Relaxed crystal structures

LuCo2B2C (I4/mmm), relaxed in r2SCAN:
{"group": "I4/mmm", "cell": {"a": 3.416, "c": 10.668}, "sites": [["Lu", "2a", 0, 0, 0], ["Co", "4d", 0, 0.5, 0.25], ["B", "4e", 0, 0, 0.3595], ["C", "2b", 0, 0, 0.5]]}

ScCo2B2C (I4/mmm), relaxed in r2SCAN:
{"group": "I4/mmm", "cell": {"a": 3.335, "c": 10.739}, "sites": [["Sc", "2a", 0, 0, 0], ["Co", "4d", 0, 0.5, 0.25], ["B", "4e", 0, 0, 0.3612], ["C", "2b", 0, 0, 0.5]]}

LuRh2B2C (I4/mmm), relaxed in r2SCAN:
{"group": "I4/mmm", "cell": {"a": 3.729, "c": 10.365}, "sites": [["Lu", "2a", 0, 0, 0], ["Rh", "4d", 0, 0.5, 0.25], ["B", "4e", 0, 0, 0.3562], ["C", "2b", 0, 0, 0.5]]}

YCo2Al2C (P4/mmm), relaxed in r2SCAN:
{"group": "P4/mmm", "cell": {"a": 3.887, "c": 5.445}, "sites": [["Y", "1a", 0, 0, 0], ["Co", "2e", 0, 0.5, 0.5], ["Al", "2h", 0.5, 0.5, 0.2375], ["C", "1b", 0, 0, 0.5]]}
